Relaxed structures: F-43m SiC(110) on Fm-3m CrN(100)

4 cells of SiC(110) on 3 of CrN(100), with [1-10] along [011]; the film is strained by −0.6% and −2.9% in the plane and +0.4% along its normal. The learned potential PET-MAD placed the film on the substrate, for up to three pairs of terminations. DFT then relaxed up to 6 Å on each side of the interface, with the rest of the substrate held and the rest of the film rigid, and the same atoms of each slab alone.

The interface (48 C, 66 Cr, 66 N and 48 Si atoms), relaxed in r2SCAN+rVV10:
228
Lattice="2.9853 0 0 0 17.2964 0 0 0 53.76" pbc="T T F"
N 1.493 0.397 7.059
Cr 0 1.839 7.059
N 1.493 3.28 7.059
Cr 0 4.722 7.059
N 1.493 6.163 7.059
Cr 0 7.604 7.059
N 1.493 9.046 7.059
Cr 0 10.487 7.059
N 1.493 11.928 7.059
Cr 0 13.37 7.059
N 1.493 14.811 7.059
Cr 0 16.253 7.059
Cr 1.493 0.502 9.131
N 0 1.943 9.131
Cr 1.493 3.385 9.131
N 0 4.826 9.131
Cr 1.493 6.267 9.131
N 0 7.709 9.131
Cr 1.493 9.15 9.131
N 0 10.591 9.131
Cr 1.493 12.033 9.131
N 0 13.474 9.131
Cr 1.493 14.915 9.131
N 0 16.357 9.131
N 1.493 0.606 11.204
Cr 0 2.048 11.204
N 1.493 3.489 11.204
Cr 0 4.93 11.204
N 1.493 6.372 11.204
Cr 0 7.813 11.204
N 1.493 9.254 11.204
Cr 0 10.696 11.204
N 1.493 12.137 11.204
Cr 0 13.579 11.204
N 1.493 15.02 11.204
Cr 0 16.461 11.204
Cr 1.493 0.711 13.276
N 0 2.152 13.276
Cr 1.493 3.593 13.276
N 0 5.035 13.276
Cr 1.493 6.476 13.276
N 0 7.918 13.276
Cr 1.493 9.359 13.276
N 0 10.8 13.276
Cr 1.493 12.242 13.276
N 0 13.683 13.276
Cr 1.493 15.124 13.276
N 0 16.566 13.276
N 1.493 0.815 15.348
Cr 0 2.256 15.348
N 1.493 3.698 15.348
Cr 0 5.139 15.348
N 1.493 6.581 15.348
Cr 0 8.022 15.348
N 1.493 9.463 15.348
Cr 0 10.905 15.348
N 1.493 12.346 15.348
Cr 0 13.787 15.348
N 1.493 15.229 15.348
Cr 0 16.67 15.348
Cr 1.493 0.919 17.421
N 0 2.361 17.421
Cr 1.493 3.802 17.421
N 0 5.244 17.421
Cr 1.493 6.685 17.421
N 0 8.126 17.421
Cr 1.493 9.568 17.421
N 0 11.009 17.421
Cr 1.493 12.45 17.421
N 0 13.892 17.421
Cr 1.493 15.333 17.421
N 0 16.774 17.421
N 1.493 1.024 19.493
Cr 0 2.465 19.493
N 1.493 3.907 19.493
Cr 0 5.348 19.493
N 1.493 6.789 19.493
Cr 0 8.231 19.493
N 1.493 9.672 19.493
Cr 0 11.113 19.493
N 1.493 12.555 19.493
Cr 0 13.996 19.493
N 1.493 15.438 19.493
Cr 0 16.879 19.493
Cr 1.493 1.128 21.565
N 0 2.57 21.565
Cr 1.493 4.011 21.565
N 0 5.452 21.565
Cr 1.493 6.894 21.565
N 0 8.335 21.565
Cr 1.493 9.776 21.565
N 0 11.218 21.565
Cr 1.493 12.659 21.565
N 0 14.101 21.565
Cr 1.493 15.542 21.565
N 0 16.983 21.565
Cr 0 5.532 23.619
N 1.492 6.986 23.562
Cr 0 8.437 23.615
Cr 0 14.18 23.62
N 1.492 15.634 23.562
Cr 0 17.085 23.615
N 1.493 1.225 23.664
Cr 0 2.661 23.664
N 1.493 4.085 23.684
N 1.493 9.873 23.664
Cr 0 11.309 23.664
N 1.493 12.733 23.684
Cr 1.493 7.056 25.605
Cr 1.493 15.704 25.605
Cr 1.493 1.323 25.739
Cr 1.493 4.194 25.741
N 0 5.603 25.652
N 2.985 8.518 25.678
Cr 1.493 9.972 25.739
Cr 1.493 12.842 25.741
N 0 14.252 25.652
N 0 17.166 25.678
N 0 2.754 25.779
N 0.001 11.402 25.779
N 1.493 7.168 27.549
N 1.493 15.816 27.549
Cr 2.985 8.471 27.645
Cr 2.985 17.119 27.645
Cr 0.001 5.923 27.719
Cr 0.001 14.571 27.719
N 1.495 1.233 27.888
Cr 2.984 2.874 27.946
N 1.494 9.882 27.888
Cr 0 11.522 27.946
N 1.492 4.309 28.143
N 1.492 12.957 28.143
Si 1.493 1.218 29.755
Si 1.493 5.142 29.807
C 0 6.176 29.773
Si 1.493 9.866 29.755
Si 1.493 13.79 29.807
C 0 14.824 29.773
C 0.001 2.191 29.88
C 0 10.839 29.88
C 1.493 8.529 31.133
C 1.494 17.177 31.133
Si 0 7.413 31.155
Si 0.001 16.061 31.155
Si 0.001 3.139 31.409
C 1.493 4.184 31.384
Si 0 11.787 31.408
C 1.493 12.832 31.384
Si 1.493 0.91 32.791
Si 1.493 5.318 32.841
C 0 6.413 32.794
Si 1.493 9.559 32.791
Si 1.493 13.966 32.841
C 0 15.06 32.794
C 0.001 1.999 32.862
C 0 10.647 32.862
Si 0 3.102 34.376
C 1.493 4.209 34.365
Si 0 7.434 34.357
C 1.493 8.52 34.356
Si 0 11.75 34.376
C 1.493 12.857 34.365
Si 0 16.082 34.357
C 1.493 17.168 34.356
Si 1.493 0.944 35.908
C 0 2.041 35.908
Si 1.493 5.268 35.908
C 0 6.365 35.908
Si 1.493 9.592 35.908
C 0 10.689 35.908
Si 1.493 13.916 35.908
C 0 15.013 35.908
Si 0 3.106 37.452
C 1.493 4.203 37.452
Si 0 7.43 37.452
C 1.493 8.527 37.452
Si 0 11.754 37.452
C 1.493 12.851 37.452
Si 0 16.078 37.452
C 1.493 17.175 37.452
Si 1.493 0.944 38.996
C 0 2.041 38.996
Si 1.493 5.268 38.996
C 0 6.365 38.996
Si 1.493 9.592 38.996
C 0 10.689 38.996
Si 1.493 13.916 38.996
C 0 15.013 38.996
Si 0 3.106 40.54
C 1.493 4.203 40.54
Si 0 7.43 40.54
C 1.493 8.527 40.54
Si 0 11.754 40.54
C 1.493 12.851 40.54
Si 0 16.078 40.54
C 1.493 17.175 40.54
Si 1.493 0.94 42.084
C 0.001 2.037 42.077
Si 1.493 5.264 42.084
C 0.001 6.361 42.077
Si 1.493 9.589 42.084
C 0.001 10.686 42.077
Si 1.493 13.913 42.084
C 0.001 15.01 42.077
Si 0 3.108 43.602
C 1.493 4.206 43.63
Si 0 7.432 43.602
C 1.493 8.53 43.63
Si 0 11.756 43.602
C 1.493 12.855 43.63
Si 0 16.08 43.602
C 1.493 17.179 43.63
Si 1.49 0.941 45.214
C 2.983 2.018 45.169
Si 1.49 5.265 45.214
C 2.983 6.342 45.169
Si 1.49 9.589 45.214
C 2.983 10.666 45.169
Si 1.49 13.913 45.214
C 2.983 14.99 45.169
Si 2.982 3.326 46.46
Si 2.982 7.65 46.46
Si 2.982 11.975 46.46
Si 2.982 16.299 46.46
C 1.49 4.186 46.716
C 1.49 8.51 46.716
C 1.49 12.834 46.716
C 1.49 17.158 46.716

The strained slab of F-43m SiC(110) alone (48 C and 48 Si atoms), relaxed in r2SCAN+rVV10:
96
Lattice="2.9853 0 0 0 17.2964 0 0 0 30.24" pbc="T T F"
C 0 1.95 6.615
C 0 6.274 6.614
C 0 10.598 6.614
C 0 14.922 6.614
Si 1.493 1.065 6.865
Si 1.493 5.389 6.864
Si 1.493 9.714 6.865
Si 1.493 14.037 6.864
Si 0.001 3.02 8.119
Si 0.001 7.344 8.118
Si 0.001 11.668 8.118
Si 0.001 15.992 8.118
C 1.493 4.098 8.166
C 1.493 8.422 8.166
C 1.493 12.746 8.166
C 1.493 17.07 8.166
Si 1.493 0.869 9.732
C 0.001 1.967 9.712
Si 1.493 5.194 9.731
C 0.001 6.292 9.712
Si 1.493 9.518 9.731
C 0.001 10.616 9.712
Si 1.493 13.842 9.731
C 0.001 14.94 9.712
Si 0.001 3.021 11.257
C 1.494 4.118 11.262
Si 0.001 7.346 11.257
C 1.494 8.442 11.262
Si 0.001 11.67 11.257
C 1.494 12.766 11.262
Si 0.001 15.994 11.257
C 1.494 17.09 11.262
Si 1.495 0.863 12.804
C 0.002 1.96 12.805
Si 1.495 5.187 12.804
C 0.002 6.284 12.805
Si 1.495 9.511 12.804
C 0.002 10.608 12.805
Si 1.495 13.835 12.804
C 0.002 14.932 12.805
Si 0.002 3.025 14.348
C 1.495 4.122 14.349
Si 0.002 7.349 14.348
C 1.495 8.446 14.349
Si 0.002 11.673 14.348
C 1.495 12.77 14.349
Si 0.002 15.997 14.348
C 1.495 17.094 14.349
Si 1.495 0.863 15.892
C 0.002 1.96 15.892
Si 1.495 5.187 15.892
C 0.002 6.284 15.892
Si 1.495 9.511 15.892
C 0.002 10.608 15.892
Si 1.495 13.835 15.892
C 0.002 14.932 15.892
Si 0.002 3.025 17.436
C 1.495 4.122 17.436
Si 0.002 7.349 17.436
C 1.495 8.446 17.436
Si 0.002 11.673 17.436
C 1.495 12.77 17.436
Si 0.002 15.997 17.436
C 1.495 17.094 17.436
Si 1.495 0.859 18.98
C 0.003 1.956 18.974
Si 1.495 5.183 18.98
C 0.003 6.28 18.974
Si 1.495 9.508 18.98
C 0.003 10.604 18.974
Si 1.495 13.832 18.98
C 0.003 14.928 18.974
Si 0.002 3.027 20.498
C 1.495 4.125 20.526
Si 0.002 7.351 20.498
C 1.495 8.449 20.526
Si 0.002 11.675 20.498
C 1.495 12.773 20.526
Si 0.002 15.999 20.498
C 1.495 17.098 20.526
Si 1.492 0.859 22.111
C 2.985 1.936 22.065
Si 1.492 5.184 22.111
C 2.985 6.261 22.065
Si 1.492 9.508 22.111
C 2.985 10.585 22.065
Si 1.492 13.832 22.111
C 2.985 14.909 22.065
Si 2.984 3.245 23.356
Si 2.984 7.569 23.356
Si 2.984 11.893 23.356
Si 2.984 16.218 23.356
C 1.492 4.105 23.612
C 1.492 8.429 23.612
C 1.492 12.753 23.612
C 1.492 17.077 23.612
